Relaxed surfaces of Co5Al6 (Immm)

Miller indices refer to the conventional cell with roughly a = 4.0 Å, b = 5.6 Å, c = 12.0 Å. A slab's termination, or an adsorbate's site, needn't be the most stable one. Unless it was free, the lattice is the bulk crystal's, which may come from another functional.

A (100) slab (36 Al and 30 Co atoms), relaxed in PBEsol:
66
Lattice="5.5559 0 0 0 11.98 0 0 0 24.0225" pbc="T T F"
Al 1.406 0 6.862
Al 4.15 0 6.862
Al 1.4 3.981 6.959
Al 4.156 3.981 6.959
Al 1.4 7.999 6.959
Al 4.156 7.999 6.959
Co 0 1.975 7.107
Co 2.778 2.001 7.056
Co 2.778 5.99 7.143
Co 0 10.004 7.107
Co 2.778 9.979 7.056
Co 0 0 9.004
Al 1.431 1.958 9.01
Al 4.125 1.958 9.01
Co 0 3.947 8.994
Co 2.778 4.043 9.039
Al 1.316 5.99 9.012
Al 4.24 5.99 9.012
Co 2.778 7.937 9.039
Co 0 8.033 8.994
Al 1.431 10.022 9.01
Al 4.125 10.022 9.01
Al 1.457 0 11.007
Al 4.099 0 11.007
Co 0 1.949 11.011
Co 2.778 2.065 11.015
Al 1.349 4.033 11.006
Al 4.207 4.033 11.006
Co 2.778 5.99 11.011
Al 1.349 7.947 11.006
Al 4.207 7.947 11.006
Co 2.778 9.915 11.015
Co 0 10.031 11.011
Co 0 0 13.012
Al 1.429 1.957 13.016
Al 4.127 1.957 13.016
Co 0 3.925 13.008
Co 2.778 4.041 13.012
Al 1.321 5.99 13.015
Al 4.235 5.99 13.015
Co 2.778 7.939 13.012
Co 0 8.055 13.008
Al 1.429 10.023 13.016
Al 4.127 10.023 13.016
Al 1.462 0 15.01
Al 4.094 0 15.01
Co 0 1.947 14.984
Co 2.778 2.043 15.028
Al 1.347 4.032 15.013
Al 4.209 4.032 15.013
Co 2.778 5.99 15.018
Al 1.347 7.948 15.013
Al 4.209 7.948 15.013
Co 2.778 9.937 15.028
Co 0 10.033 14.984
Co 0 0 16.879
Co 2.778 4.014 16.916
Co 2.778 7.965 16.916
Co 0 3.989 16.967
Co 0 7.991 16.967
Al 1.378 2.009 17.064
Al 4.178 2.009 17.064
Al 1.378 9.971 17.064
Al 4.178 9.971 17.064
Al 1.372 5.99 17.161
Al 4.184 5.99 17.161

A (001) slab (12 Al and 10 Co atoms), relaxed in PBEsol:
22
Lattice="4.001 0 0 0 5.5559 0 0 0 24.1583" pbc="T T F"
Al 2.001 1.389 6.981
Al 2.001 4.167 6.981
Co 0 0 7.101
Co 0 2.778 7.24
Al 0 1.32 9.09
Co 2.001 2.778 9.091
Al 0 4.236 9.09
Al 2.001 1.359 11.045
Co 0 2.778 11.04
Al 2.001 4.197 11.045
Co 0 0 11.139
Co 2.001 2.778 13.019
Co 2.001 0 13.118
Al 0 1.419 13.114
Al 0 4.137 13.114
Co 0 0 15.067
Al 2.001 1.458 15.068
Al 2.001 4.098 15.068
Co 2.001 0 16.918
Co 2.001 2.778 17.057
Al 0 1.389 17.177
Al 0 4.167 17.177

A (123) slab (36 Al and 30 Co atoms), relaxed in PBEsol:
66
Lattice="6.8992 0 0 -0.0832 9.7413 0 0 0 24.0319" pbc="T T F"
Al 2.344 0.794 6.923
Al 4.527 8.978 6.945
Al 0.063 2.478 6.992
Al 4.586 4.11 7.001
Al 2.202 5.618 7.01
Co 0.029 0.066 7.086
Co 4.429 6.545 7.102
Al 6.759 7.37 7.059
Co 2.186 8.062 7.142
Co 4.669 1.675 7.211
Co 2.38 3.185 7.185
Al 5.753 5.758 8.938
Co 3.412 0.038 9.026
Co 5.76 3.296 9.024
Al 1.133 4.105 8.988
Al 3.458 7.373 9.047
Al 1.043 8.951 9.036
Al 5.766 0.764 9.082
Co 1.138 1.653 9.065
Al 3.485 2.442 9.134
Co 3.469 4.896 9.098
Co 1.166 6.515 9.064
Al 2.375 0.888 11.036
Al 6.866 2.472 11.028
Co 2.247 3.31 11.003
Co 6.844 4.931 10.977
Co 4.584 6.554 11.006
Al -0.045 7.386 10.968
Al 4.584 9.042 10.986
Co 0.1 0.055 11.067
Al 4.578 4.076 11.074
Al 2.297 5.725 11.062
Co 2.309 8.179 11.053
Co 3.497 0.088 13.026
Al 5.784 0.917 12.97
Al 3.503 2.566 12.958
Co 5.834 3.333 13.029
Al 1.215 4.17 13.004
Al 5.706 5.754 12.996
Co 1.081 6.587 12.965
Al 3.413 7.342 13.046
Co 5.689 8.205 12.978
Co 1.237 1.711 13.055
Al 1.144 8.997 13.064
Co 4.612 1.747 14.934
Al 4.596 4.2 14.898
Al 2.315 5.878 14.95
Co 0.016 0.128 14.968
Al 0.048 2.538 15.044
Co 2.321 3.346 15.008
Co 0.044 4.989 14.967
Co 4.669 6.604 15.006
Al 0.056 7.433 14.996
Al 4.54 9.011 14.985
Al 2.328 0.884 15.094
Co 5.701 3.457 16.847
Co 3.412 4.967 16.821
Co 3.652 0.098 16.93
Co 1.152 6.577 16.946
Co 5.812 8.322 16.89
Al 5.879 1.025 17.022
Al 3.495 2.532 17.031
Al 1.119 4.164 17.039
Al 1.239 9.013 16.973
Al 5.737 5.848 17.108
Al 3.47 7.406 17.087

A (011) slab (18 Al and 15 Co atoms), relaxed in PBEsol:
33
Lattice="4.001 0 0 2.0005 6.6028 0 0 0 28.3349" pbc="T T F"
Al 4.001 3.595 7.103
Co 4.001 5.87 7.576
Al 2.001 1.687 7.837
Co 2.001 4.076 8.28
Al 2.001 6.502 8.6
Co 4.001 2.289 9.075
Al 4.001 4.688 9.627
Co 2.001 0.556 9.974
Al 2.001 2.942 10.433
Co 2.001 5.386 10.778
Al 4.001 1.166 11.232
Al 4.001 5.847 12.06
Co 2.001 1.626 12.516
Al 2.001 4.055 12.833
Co 2.001 6.436 13.353
Al 4.001 2.296 13.695
Co 4.001 4.675 14.167
Al 2.001 0.451 14.64
Co 2.001 2.914 14.982
Al 2.001 5.295 15.502
Co 4.001 1.121 15.819
Al 4.001 3.503 16.275
Al 2.001 1.581 17.103
Co 2.001 3.964 17.557
Al 2.001 6.408 17.902
Co 4.001 2.191 18.361
Al 4.001 4.662 18.707
Co 2.001 0.458 19.26
Al 2.001 2.848 19.735
Co 2.001 5.274 20.055
Al 4.001 1.06 20.498
Co 4.001 3.48 20.759
Al 4.001 5.755 21.232

A (101) slab (36 Al and 30 Co atoms), relaxed in PBEsol:
66
Lattice="5.5559 0 0 0 12.6304 0 0 0 25.4049" pbc="T T F"
Co 0 12.619 7.215
Al 1.38 1.888 7.643
Al 4.176 1.888 7.643
Al 1.366 8.401 7.692
Al 4.189 8.401 7.692
Co 0 3.723 8.305
Co 2.778 10.12 8.317
Co 2.778 3.734 8.373
Co 0 10.23 8.351
Al 1.356 5.642 8.773
Al 4.2 5.642 8.773
Al 1.474 12.023 8.922
Al 4.082 12.023 8.922
Co 2.778 7.499 9.47
Co 0 7.578 9.467
Co 0 1.201 9.588
Co 2.778 1.314 9.58
Al 1.344 3.184 10.189
Al 4.212 3.184 10.189
Al 1.421 9.493 10.192
Al 4.134 9.493 10.192
Co 2.778 5.06 10.774
Co 0 11.356 10.831
Al 1.428 0.588 11.441
Al 4.127 0.588 11.441
Al 1.354 6.904 11.389
Al 4.202 6.904 11.389
Co 0 2.459 12.048
Co 2.778 2.58 12.082
Co 2.778 8.758 12.067
Co 0 8.865 12.086
Al 1.319 4.426 12.689
Al 4.236 4.426 12.689
Al 1.458 10.718 12.716
Al 4.097 10.718 12.716
Co 2.778 6.279 13.319
Co 0 6.385 13.338
Co 0 12.563 13.323
Co 2.778 0.053 13.357
Al 1.349 1.925 13.964
Al 4.206 1.925 13.964
Al 1.424 8.24 14.016
Al 4.132 8.24 14.016
Co 2.778 3.788 14.574
Co 0 10.083 14.631
Al 1.357 5.65 15.213
Al 4.199 5.65 15.213
Al 1.434 11.959 15.216
Al 4.121 11.959 15.216
Co 0 1.199 15.825
Co 2.778 1.311 15.817
Co 0 7.644 15.935
Co 2.778 7.565 15.938
Al 1.304 3.121 16.483
Al 4.251 3.121 16.483
Al 1.422 9.502 16.631
Al 4.134 9.502 16.631
Co 0 11.409 17.032
Co 2.778 4.913 17.054
Co 0 5.024 17.088
Co 2.778 11.42 17.1
Al 1.411 6.742 17.713
Al 4.144 6.742 17.713
Al 1.398 0.624 17.762
Al 4.158 0.624 17.762
Co 2.778 2.524 18.19
